Relaxed structures from a DFT study of these cases:
- MoCl5 adsorbed on bare amorphous Al2O3
- the reaction MoCl5 → MoCl4* + Cl* on bare amorphous Al2O3

They can include metastable forms and reference structures, such as a clean host or a free molecule. Learned potentials proposed many of the starting structures, and made any amorphous part.

A slab (Al36Cl5H6MoO57, net moment 1 μB), relaxed in r2SCAN+rVV10 with the first 52 atoms held:
105
Lattice="10.3634 0 0 -0.0736 10.699 0 0 0 30" pbc="T T F"
H 0.559 4.656 6
H 9.607 0.713 6.198
H 5.632 10.403 6.731
O 0.467 5.129 6.828
O 9.748 10.666 6.761
H 9.216 6.821 7.071
O 5.081 10.394 7.52
H 5.85 3.325 7.611
H 1.074 0.032 7.696
O 8.667 6.339 7.703
O 9.895 2.857 7.856
O 7.309 9.059 7.923
O 7.394 1.112 8.008
O 5.21 2.731 8.013
O 2.407 3.369 8.13
Al 9.449 4.684 8.081
Al 1.776 5.05 8.104
O 2.843 6.349 8.106
Al 8.641 10.293 8.097
O 1.708 0.529 8.281
Al 1.059 2.227 8.485
Al 5.694 1.061 8.626
O 7.882 4.029 8.639
O 9.609 8.793 8.656
Al 8.473 2.212 8.85
Al 5.698 9.097 8.78
Al 8.071 7.672 8.858
O 3.776 9.044 9.201
Al 3.864 3.176 9.336
O 0.419 4.942 9.326
O 9.387 0.712 9.424
Al 3.141 7.388 9.432
O 4.031 1.361 9.509
O 6.329 7.542 9.528
Al 2.936 10.63 9.5
O 5.972 10.427 9.972
Al 6.879 4.149 10.114
O 0.801 2.328 10.245
O 5.134 4.168 10.174
Al 10.305 8.272 10.16
O 1.593 7.613 10.329
O 9.011 7.104 10.36
O 7.605 2.534 10.503
O 2.728 4.054 10.619
Al 0.226 0.58 10.739
O 4.096 6.629 10.674
Al 0.954 4.024 10.782
O 1.936 10.629 10.955
O 7.274 5.504 11.122
Al 5.875 6.843 11.183
O 9.971 9.604 11.252
Al 4.009 4.947 11.604
Al 5.9 10.109 11.676
Al 8.943 6.052 11.797
Al 8.111 1.83 11.993
O 10.139 4.628 12.008
Al 1.836 7.176 12.048
O 6.306 8.388 12.14
O 9.79 1.37 12.179
O 7.261 0.37 12.476
O 0.109 7.34 12.494
O 4.407 10.533 12.536
O 2.454 5.625 12.62
O 5.203 5.953 12.642
O 4.57 3.462 12.669
Al 2.531 10.357 12.688
O 2.56 8.514 12.918
Al 10.107 9.017 12.934
O 2.347 1.486 13.216
O 7.608 2.81 13.408
Al 0.599 1.374 13.53
O 8.527 5.87 13.55
O 0.776 10.313 13.551
Al 3.504 2.619 13.818
Al 5.927 3.23 13.793
Al 6.925 8.321 13.808
O 8.556 9.047 13.791
Al 9.898 4.664 13.89
Al 7.802 10.621 14.139
O 0.015 2.894 14.188
Al 4.865 0.032 14.313
Al 2.404 5.374 14.383
Al 5.117 6.045 14.358
O 5.016 1.792 14.487
O 6.286 9.84 14.574
Al 2.724 8.369 14.734
O 2.992 3.866 14.845
O 6.07 4.615 14.847
O 0.727 5.569 14.838
Al 8.751 2.647 14.877
O 3.54 6.699 14.891
O 6.468 7.056 14.856
O 3.437 9.923 14.94
O 8.689 0.981 15.163
Al 7.624 5.635 15.166
O 8.743 4.272 15.42
O 1.201 8.144 15.469
Al 0.264 6.843 15.961
O 8.823 6.996 16.084
Cl 6.977 5.494 17.607
Cl 6.423 8.709 17.67
Mo 8.311 7.509 17.838
Cl 9.573 9.405 17.756
Cl 0.342 6.201 18.052
Cl 8.359 7.195 20.058

A slab (Al36Cl5H6MoO57, net moment 1 μB), relaxed in r2SCAN+rVV10 with the first 52 atoms held:
105
Lattice="10.3634 0 0 -0.0736 10.699 0 0 0 30" pbc="T T F"
H 0.559 4.656 6
H 9.607 0.713 6.198
H 5.632 10.403 6.731
O 0.467 5.129 6.828
O 9.748 10.666 6.761
H 9.216 6.821 7.071
O 5.081 10.394 7.52
H 5.85 3.325 7.611
H 1.074 0.032 7.696
O 8.667 6.339 7.703
O 9.895 2.857 7.856
O 7.309 9.059 7.923
O 7.394 1.112 8.008
O 5.21 2.731 8.013
O 2.407 3.369 8.13
Al 9.449 4.684 8.081
Al 1.776 5.05 8.104
O 2.843 6.349 8.106
Al 8.641 10.293 8.097
O 1.708 0.529 8.281
Al 1.059 2.227 8.485
Al 5.694 1.061 8.626
O 7.882 4.029 8.639
O 9.609 8.793 8.656
Al 8.473 2.212 8.85
Al 5.698 9.097 8.78
Al 8.071 7.672 8.858
O 3.776 9.044 9.201
Al 3.864 3.176 9.336
O 0.419 4.942 9.326
O 9.387 0.712 9.424
Al 3.141 7.388 9.432
O 4.031 1.361 9.509
O 6.329 7.542 9.528
Al 2.936 10.63 9.5
O 5.972 10.427 9.972
Al 6.879 4.149 10.114
O 0.801 2.328 10.245
O 5.134 4.168 10.174
Al 10.305 8.272 10.16
O 1.593 7.613 10.329
O 9.011 7.104 10.36
O 7.605 2.534 10.503
O 2.728 4.054 10.619
Al 0.226 0.58 10.739
O 4.096 6.629 10.674
Al 0.954 4.024 10.782
O 1.936 10.629 10.955
O 7.274 5.504 11.122
Al 5.875 6.843 11.183
O 9.971 9.604 11.252
Al 4.009 4.947 11.604
Al 5.856 10.143 11.688
Al 8.937 6.044 11.784
O 10.144 4.635 11.943
Al 8.097 1.857 12.041
Al 1.831 7.182 12.051
O 6.255 8.406 12.139
O 9.784 1.409 12.15
O 7.251 0.367 12.481
O 0.075 7.302 12.5
O 2.436 5.625 12.625
O 5.202 5.969 12.643
O 4.36 10.544 12.577
O 4.527 3.481 12.718
Al 2.458 10.389 12.691
O 2.562 8.504 12.93
Al 10.07 8.994 12.918
O 2.178 1.491 13.301
O 7.563 2.744 13.535
O 0.78 10.234 13.512
O 8.563 5.659 13.584
Al 0.368 1.284 13.686
Al 10.02 4.608 13.735
Al 3.392 2.613 13.813
Al 6.854 8.369 13.805
O 8.519 8.982 13.782
Al 5.862 3.168 13.903
Al 7.838 10.621 14.136
O 10.233 2.977 14.28
Al 4.829 0.032 14.368
Al 2.404 5.379 14.392
Al 5.1 6.063 14.354
O 4.858 1.782 14.496
O 6.295 9.876 14.591
O 9.234 0.835 14.73
Al 2.687 8.378 14.74
O 0.703 5.569 14.79
O 6.496 7.058 14.84
O 2.928 3.863 14.872
O 6.037 4.638 14.856
O 3.522 6.704 14.908
O 3.468 9.862 15.045
Al 8.663 2.495 15.126
Al 7.593 5.622 15.1
O 1.139 8.181 15.467
O 8.495 4.176 15.811
Al 0.211 6.864 15.875
O 8.883 6.494 16.281
Cl 7.1 1.644 16.453
Cl 10.104 2.929 17.613
Mo 8.989 4.949 17.553
Cl 6.713 5.31 17.779
Cl 0.784 6.039 17.898
Cl 8.911 4.919 19.841

A slab (Al36Cl5H6MoO57, net moment 1 μB), relaxed in r2SCAN+rVV10 with the first 52 atoms held:
105
Lattice="10.3634 0 0 -0.0736 10.699 0 0 0 30" pbc="T T F"
H 0.559 4.656 6
H 9.607 0.713 6.198
H 5.632 10.403 6.731
O 0.467 5.129 6.828
O 9.748 10.666 6.761
H 9.216 6.821 7.071
O 5.081 10.394 7.52
H 5.85 3.325 7.611
H 1.074 0.032 7.696
O 8.667 6.339 7.703
O 9.895 2.857 7.856
O 7.309 9.059 7.923
O 7.394 1.112 8.008
O 5.21 2.731 8.013
O 2.407 3.369 8.13
Al 9.449 4.684 8.081
Al 1.776 5.05 8.104
O 2.843 6.349 8.106
Al 8.641 10.293 8.097
O 1.708 0.529 8.281
Al 1.059 2.227 8.485
Al 5.694 1.061 8.626
O 7.882 4.029 8.639
O 9.609 8.793 8.656
Al 8.473 2.212 8.85
Al 5.698 9.097 8.78
Al 8.071 7.672 8.858
O 3.776 9.044 9.201
Al 3.864 3.176 9.336
O 0.419 4.942 9.326
O 9.387 0.712 9.424
Al 3.141 7.388 9.432
O 4.031 1.361 9.509
O 6.329 7.542 9.528
Al 2.936 10.63 9.5
O 5.972 10.427 9.972
Al 6.879 4.149 10.114
O 0.801 2.328 10.245
O 5.134 4.168 10.174
Al 10.305 8.272 10.16
O 1.593 7.613 10.329
O 9.011 7.104 10.36
O 7.605 2.534 10.503
O 2.728 4.054 10.619
Al 0.226 0.58 10.739
O 4.096 6.629 10.674
Al 0.954 4.024 10.782
O 1.936 10.629 10.955
O 7.274 5.504 11.122
Al 5.875 6.843 11.183
O 9.971 9.604 11.252
Al 4.009 4.947 11.604
Al 5.831 10.149 11.68
Al 8.925 6.031 11.774
O 10.158 4.65 11.919
Al 8.096 1.876 12.033
Al 1.837 7.175 12.065
O 9.773 1.389 12.165
O 6.211 8.424 12.152
O 7.234 0.393 12.422
O 0.079 7.291 12.51
O 2.438 5.618 12.646
O 5.212 5.931 12.631
O 4.355 10.571 12.593
O 4.539 3.468 12.743
Al 2.454 10.374 12.721
Al 10.074 8.979 12.904
O 2.531 8.5 12.98
O 2.193 1.475 13.35
O 8.533 5.581 13.52
O 0.753 10.23 13.548
O 7.548 2.722 13.572
Al 0.373 1.285 13.699
Al 10.057 4.666 13.709
O 8.498 9.012 13.679
Al 6.836 8.416 13.822
Al 3.413 2.608 13.855
Al 5.87 3.23 13.936
Al 7.876 10.632 14.016
O 10.241 3.003 14.199
Al 5.114 6.042 14.347
Al 4.842 0.056 14.378
Al 2.406 5.391 14.434
O 4.914 1.808 14.57
O 6.346 9.973 14.607
O 9.162 0.881 14.758
O 0.708 5.576 14.818
O 6.41 7.113 14.803
Al 2.712 8.349 14.814
O 2.959 3.873 14.894
O 6.128 4.678 14.914
O 3.553 6.687 14.908
Al 8.703 2.572 15.043
O 3.496 9.857 15.043
Al 7.684 5.819 15.105
O 1.266 8.066 15.688
O 8.65 4.259 15.848
Al 0.086 6.881 15.876
O 8.775 6.939 15.856
Cl 7.326 2.104 16.868
Cl 0.271 2.534 17.213
Mo 8.869 3.992 17.701
Cl 0.144 5.7 18.024
Cl 7.124 5.469 18.065
Cl 8.597 3.068 19.73

A slab (Al36Cl5H6MoO57, net moment 1 μB), relaxed in r2SCAN+rVV10 with the first 52 atoms held:
105
Lattice="10.3634 0 0 -0.0736 10.699 0 0 0 30" pbc="T T F"
H 0.559 4.656 6
H 9.607 0.713 6.198
H 5.632 10.403 6.731
O 0.467 5.129 6.828
O 9.748 10.666 6.761
H 9.216 6.821 7.071
O 5.081 10.394 7.52
H 5.85 3.325 7.611
H 1.074 0.032 7.696
O 8.667 6.339 7.703
O 9.895 2.857 7.856
O 7.309 9.059 7.923
O 7.394 1.112 8.008
O 5.21 2.731 8.013
O 2.407 3.369 8.13
Al 9.449 4.684 8.081
Al 1.776 5.05 8.104
O 2.843 6.349 8.106
Al 8.641 10.293 8.097
O 1.708 0.529 8.281
Al 1.059 2.227 8.485
Al 5.694 1.061 8.626
O 7.882 4.029 8.639
O 9.609 8.793 8.656
Al 8.473 2.212 8.85
Al 5.698 9.097 8.78
Al 8.071 7.672 8.858
O 3.776 9.044 9.201
Al 3.864 3.176 9.336
O 0.419 4.942 9.326
O 9.387 0.712 9.424
Al 3.141 7.388 9.432
O 4.031 1.361 9.509
O 6.329 7.542 9.528
Al 2.936 10.63 9.5
O 5.972 10.427 9.972
Al 6.879 4.149 10.114
O 0.801 2.328 10.245
O 5.134 4.168 10.174
Al 10.305 8.272 10.16
O 1.593 7.613 10.329
O 9.011 7.104 10.36
O 7.605 2.534 10.503
O 2.728 4.054 10.619
Al 0.226 0.58 10.739
O 4.096 6.629 10.674
Al 0.954 4.024 10.782
O 1.936 10.629 10.955
O 7.274 5.504 11.122
Al 5.875 6.843 11.183
O 9.971 9.604 11.252
Al 4.009 4.947 11.604
Al 5.875 10.14 11.664
Al 8.96 6.03 11.751
Al 8.035 1.708 12.016
O 10.179 4.64 12.008
Al 1.831 7.213 12.065
O 6.294 8.407 12.137
O 9.772 1.372 12.167
O 7.174 0.312 12.458
O 0.111 7.392 12.515
O 2.457 5.659 12.638
O 5.206 5.95 12.63
O 4.405 10.525 12.598
O 4.557 3.482 12.704
Al 2.547 10.382 12.683
O 2.572 8.542 12.944
Al 10.077 9.073 12.956
O 2.347 1.511 13.199
O 7.583 2.789 13.421
Al 0.597 1.396 13.481
O 8.601 5.864 13.488
O 0.789 10.34 13.568
Al 3.495 2.627 13.848
Al 5.917 3.234 13.82
Al 6.955 8.513 13.759
Al 9.939 4.639 13.873
O 8.648 9.041 14.049
O -0.011 2.881 14.191
Al 5.131 6.135 14.328
Al 4.965 0.051 14.358
Al 2.418 5.396 14.395
O 4.999 1.823 14.54
O 6.551 7.114 14.722
Al 2.733 8.416 14.755
O 6.381 9.871 14.819
Al 8.707 2.641 14.857
O 2.949 3.87 14.868
O 6.063 4.68 14.86
O 0.726 5.575 14.866
Al 7.631 5.636 14.934
O 3.552 6.729 14.913
O 3.548 9.904 15.017
Al 8.064 10.214 15.296
O 8.696 4.286 15.383
O 8.68 1.083 15.468
O 1.183 8.182 15.475
Al 0.241 6.876 15.934
O 8.759 6.754 16.204
Cl 8.628 9.467 17.336
Cl 6.025 7.414 17.776
Mo 8.224 6.996 17.969
Cl 0.448 6.517 18.105
Cl 7.853 4.832 18.465
Cl 8.597 7.768 20.046

A slab (Al36Cl5H6MoO57, net moment 1 μB), relaxed in r2SCAN+rVV10 with the first 52 atoms held:
105
Lattice="10.3634 0 0 -0.0736 10.699 0 0 0 30" pbc="T T F"
H 0.559 4.656 6
H 9.607 0.713 6.198
H 5.632 10.403 6.731
O 0.467 5.129 6.828
O 9.748 10.666 6.761
H 9.216 6.821 7.071
O 5.081 10.394 7.52
H 5.85 3.325 7.611
H 1.074 0.032 7.696
O 8.667 6.339 7.703
O 9.895 2.857 7.856
O 7.309 9.059 7.923
O 7.394 1.112 8.008
O 5.21 2.731 8.013
O 2.407 3.369 8.13
Al 9.449 4.684 8.081
Al 1.776 5.05 8.104
O 2.843 6.349 8.106
Al 8.641 10.293 8.097
O 1.708 0.529 8.281
Al 1.059 2.227 8.485
Al 5.694 1.061 8.626
O 7.882 4.029 8.639
O 9.609 8.793 8.656
Al 8.473 2.212 8.85
Al 5.698 9.097 8.78
Al 8.071 7.672 8.858
O 3.776 9.044 9.201
Al 3.864 3.176 9.336
O 0.419 4.942 9.326
O 9.387 0.712 9.424
Al 3.141 7.388 9.432
O 4.031 1.361 9.509
O 6.329 7.542 9.528
Al 2.936 10.63 9.5
O 5.972 10.427 9.972
Al 6.879 4.149 10.114
O 0.801 2.328 10.245
O 5.134 4.168 10.174
Al 10.305 8.272 10.16
O 1.593 7.613 10.329
O 9.011 7.104 10.36
O 7.605 2.534 10.503
O 2.728 4.054 10.619
Al 0.226 0.58 10.739
O 4.096 6.629 10.674
Al 0.954 4.024 10.782
O 1.936 10.629 10.955
O 7.274 5.504 11.122
Al 5.875 6.843 11.183
O 9.971 9.604 11.252
Al 4.009 4.947 11.604
Al 5.842 10.147 11.679
Al 8.939 6.04 11.767
O 10.13 4.614 11.924
Al 8.098 1.893 12.055
Al 1.832 7.17 12.051
O 9.78 1.4 12.173
O 6.229 8.419 12.155
O 7.251 0.383 12.421
O 0.073 7.284 12.475
O 2.443 5.616 12.624
O 5.202 5.958 12.641
O 4.361 10.556 12.59
O 4.544 3.449 12.717
Al 2.457 10.379 12.708
Al 10.086 8.968 12.915
O 2.513 8.507 12.952
O 2.21 1.468 13.339
O 8.559 5.653 13.529
O 0.752 10.238 13.543
O 7.576 2.723 13.59
Al 0.385 1.283 13.691
Al 10.022 4.616 13.71
O 8.514 8.989 13.733
Al 3.427 2.604 13.846
Al 6.844 8.396 13.822
Al 5.886 3.201 13.894
Al 7.868 10.632 14.019
O 10.32 2.982 14.26
Al 4.826 0.034 14.376
Al 2.394 5.378 14.403
Al 5.088 6.081 14.355
O 4.929 1.79 14.564
O 6.336 9.949 14.603
O 0.69 5.564 14.748
O 9.134 0.873 14.791
O 6.491 7.072 14.829
Al 2.626 8.364 14.781
O 2.962 3.873 14.874
O 6.03 4.665 14.862
O 3.509 6.713 14.903
Al 7.624 5.633 15.038
O 3.462 9.844 15.031
Al 8.889 2.568 15.25
O 1.087 8.088 15.51
O 8.403 4.176 15.796
Al 0.165 6.745 15.971
O 8.803 6.408 16.261
Cl 9.456 2.33 17.407
Mo 8.637 4.889 17.743
Cl 0.779 5.696 17.797
Cl 6.506 4.125 17.957
Cl 7.922 6.789 18.848
Cl 9.317 4.193 19.8

A slab (Al36Cl5H6MoO57, net moment 1 μB), relaxed in r2SCAN+rVV10 with the first 52 atoms held:
105
Lattice="10.3634 0 0 -0.0736 10.699 0 0 0 30" pbc="T T F"
H 0.559 4.656 6
H 9.607 0.713 6.198
H 5.632 10.403 6.731
O 0.467 5.129 6.828
O 9.748 10.666 6.761
H 9.216 6.821 7.071
O 5.081 10.394 7.52
H 5.85 3.325 7.611
H 1.074 0.032 7.696
O 8.667 6.339 7.703
O 9.895 2.857 7.856
O 7.309 9.059 7.923
O 7.394 1.112 8.008
O 5.21 2.731 8.013
O 2.407 3.369 8.13
Al 9.449 4.684 8.081
Al 1.776 5.05 8.104
O 2.843 6.349 8.106
Al 8.641 10.293 8.097
O 1.708 0.529 8.281
Al 1.059 2.227 8.485
Al 5.694 1.061 8.626
O 7.882 4.029 8.639
O 9.609 8.793 8.656
Al 8.473 2.212 8.85
Al 5.698 9.097 8.78
Al 8.071 7.672 8.858
O 3.776 9.044 9.201
Al 3.864 3.176 9.336
O 0.419 4.942 9.326
O 9.387 0.712 9.424
Al 3.141 7.388 9.432
O 4.031 1.361 9.509
O 6.329 7.542 9.528
Al 2.936 10.63 9.5
O 5.972 10.427 9.972
Al 6.879 4.149 10.114
O 0.801 2.328 10.245
O 5.134 4.168 10.174
Al 10.305 8.272 10.16
O 1.593 7.613 10.329
O 9.011 7.104 10.36
O 7.605 2.534 10.503
O 2.728 4.054 10.619
Al 0.226 0.58 10.739
O 4.096 6.629 10.674
Al 0.954 4.024 10.782
O 1.936 10.629 10.955
O 7.274 5.504 11.122
Al 5.875 6.843 11.183
O 9.971 9.604 11.252
Al 4.009 4.947 11.604
Al 5.876 10.14 11.664
Al 8.96 6.03 11.751
Al 8.036 1.708 12.016
O 10.179 4.639 12.008
Al 1.832 7.213 12.064
O 6.294 8.407 12.137
O 9.773 1.373 12.166
O 7.175 0.311 12.458
O 0.111 7.392 12.516
O 2.457 5.659 12.639
O 5.206 5.95 12.63
O 4.406 10.525 12.598
O 4.558 3.482 12.704
Al 2.547 10.382 12.682
O 2.573 8.542 12.943
Al 10.078 9.073 12.956
O 2.348 1.512 13.198
O 7.583 2.788 13.421
Al 0.598 1.397 13.48
O 8.601 5.864 13.488
O 0.79 10.34 13.568
Al 3.495 2.628 13.848
Al 5.917 3.234 13.82
Al 6.956 8.514 13.759
Al 9.938 4.638 13.873
O 8.648 9.041 14.05
O -0.011 2.88 14.193
Al 5.132 6.136 14.328
Al 4.965 0.052 14.358
Al 2.418 5.396 14.396
O 4.999 1.824 14.541
O 6.551 7.115 14.722
Al 2.733 8.417 14.753
O 6.38 9.871 14.819
Al 8.707 2.64 14.858
O 2.95 3.871 14.868
O 6.063 4.681 14.86
O 0.725 5.575 14.867
Al 7.632 5.636 14.933
O 3.552 6.73 14.913
O 3.546 9.905 15.015
Al 8.062 10.214 15.297
O 8.696 4.286 15.382
O 8.676 1.084 15.472
O 1.181 8.184 15.47
Al 0.24 6.877 15.931
O 8.759 6.753 16.204
Cl 8.624 9.466 17.337
Cl 6.026 7.405 17.775
Mo 8.225 6.993 17.97
Cl 0.449 6.523 18.104
Cl 7.861 4.829 18.466
Cl 8.595 7.766 20.048

A slab (Al36Cl5H6MoO57, net moment 1 μB), relaxed in r2SCAN+rVV10 with the first 52 atoms held:
105
Lattice="10.3634 0 0 -0.0736 10.699 0 0 0 30" pbc="T T F"
H 0.559 4.656 6
H 9.607 0.713 6.198
H 5.632 10.403 6.731
O 0.467 5.129 6.828
O 9.748 10.666 6.761
H 9.216 6.821 7.071
O 5.081 10.394 7.52
H 5.85 3.325 7.611
H 1.074 0.032 7.696
O 8.667 6.339 7.703
O 9.895 2.857 7.856
O 7.309 9.059 7.923
O 7.394 1.112 8.008
O 5.21 2.731 8.013
O 2.407 3.369 8.13
Al 9.449 4.684 8.081
Al 1.776 5.05 8.104
O 2.843 6.349 8.106
Al 8.641 10.293 8.097
O 1.708 0.529 8.281
Al 1.059 2.227 8.485
Al 5.694 1.061 8.626
O 7.882 4.029 8.639
O 9.609 8.793 8.656
Al 8.473 2.212 8.85
Al 5.698 9.097 8.78
Al 8.071 7.672 8.858
O 3.776 9.044 9.201
Al 3.864 3.176 9.336
O 0.419 4.942 9.326
O 9.387 0.712 9.424
Al 3.141 7.388 9.432
O 4.031 1.361 9.509
O 6.329 7.542 9.528
Al 2.936 10.63 9.5
O 5.972 10.427 9.972
Al 6.879 4.149 10.114
O 0.801 2.328 10.245
O 5.134 4.168 10.174
Al 10.305 8.272 10.16
O 1.593 7.613 10.329
O 9.011 7.104 10.36
O 7.605 2.534 10.503
O 2.728 4.054 10.619
Al 0.226 0.58 10.739
O 4.096 6.629 10.674
Al 0.954 4.024 10.782
O 1.936 10.629 10.955
O 7.274 5.504 11.122
Al 5.875 6.843 11.183
O 9.971 9.604 11.252
Al 4.009 4.947 11.604
Al 5.853 10.137 11.69
Al 8.948 6.04 11.772
Al 8.097 1.857 12.038
O 10.145 4.626 11.952
Al 1.827 7.181 12.052
O 9.78 1.405 12.153
O 6.256 8.402 12.151
O 7.237 0.376 12.489
O 0.072 7.303 12.484
O 2.449 5.627 12.614
O 5.207 5.963 12.644
O 4.355 10.531 12.579
O 4.514 3.466 12.706
Al 2.445 10.383 12.699
O 2.54 8.502 12.95
Al 10.065 8.987 12.916
O 2.169 1.478 13.306
O 7.556 2.773 13.515
O 0.762 10.23 13.53
O 8.562 5.684 13.551
Al 0.352 1.283 13.697
Al 3.382 2.603 13.81
Al 10.003 4.609 13.758
Al 6.861 8.355 13.82
O 8.517 8.986 13.781
Al 5.844 3.152 13.878
Al 7.836 10.619 14.135
O 10.244 2.974 14.289
Al 4.825 0.017 14.368
Al 2.403 5.377 14.377
Al 5.095 6.058 14.354
O 4.856 1.77 14.49
O 6.297 9.869 14.605
O 9.196 0.873 14.736
O 0.703 5.603 14.738
O 6.021 4.616 14.837
O 6.518 7.024 14.848
Al 2.673 8.373 14.764
O 2.928 3.862 14.862
O 3.524 6.699 14.907
Al 7.587 5.546 15.018
Al 8.633 2.565 15.105
O 3.464 9.857 15.052
O 1.151 8.158 15.538
O 8.575 4.253 15.798
Al 0.279 6.798 15.95
O 8.885 6.602 16.374
Cl 7.115 1.721 16.485
Mo 8.718 5.277 17.716
Cl 6.463 5.168 17.803
Cl 0.917 5.733 17.768
Cl 9.308 3.289 18.546
Cl 8.722 6.541 19.597
